Relaxed surfaces of BiYSc2B4O12 (P-1)

Miller indices refer to the conventional cell with roughly a = 9.8 Å, b = 4.9 Å, c = 6.1 Å, alpha = 90.0°, beta = 66.1°, gamma = 120.0°. A slab's termination, or an adsorbate's site, needn't be the most stable one. Unless it was free, the lattice is the bulk crystal's, which may come from another functional.

A (101) slab (8 B, 2 Bi, 24 O, 4 Sc and 2 Y atoms), relaxed in r2SCAN with the first 19 atoms held:
40
Lattice="4.9082 0 0 -0.0033 7.7977 0 0 0 25.8624" pbc="T T F"
O 4.295 5.242 10.576
O 0.787 1.343 10.789
B 0.003 4.323 11.398
O 3.537 0.561 11.459
Sc 2.457 2.416 11.477
O 1.376 4.271 11.496
Y 2.455 6.315 11.477
B 0.002 0.508 11.557
O 4.126 3.488 12.166
O 0.615 7.387 12.379
O 1.895 2.107 13.484
O 3.239 6.041 13.635
B 2.457 1.189 14.342
O 3.829 1.105 14.425
Bi 0.004 3.221 14.394
O 1.087 5.337 14.364
B 2.458 5.253 14.447
Sc 0.002 7.12 14.394
O 1.677 0.401 15.154
O 1.98 0.677 7.931
O 3.484 4.371 7.897
O 1.236 3.737 8.478
O 3.95 7.284 8.527
Bi 0.145 1.642 8.575
B 2.616 3.648 8.637
B 2.563 7.43 8.567
Sc 0.036 5.455 8.677
O 1.808 6.53 9.316
O 3.082 2.756 9.59
O 3.005 4.31 15.29
O 4.272 6.833 16.344
O 0.68 3.032 16.682
Sc 2.464 4.058 17.233
Y 2.375 0.078 17.252
B 4.796 5.92 17.268
B 4.866 2.074 17.419
O 3.465 2.159 17.415
O 1.269 5.834 17.404
O 0.618 1.075 18.041
O 3.911 5.198 18.002
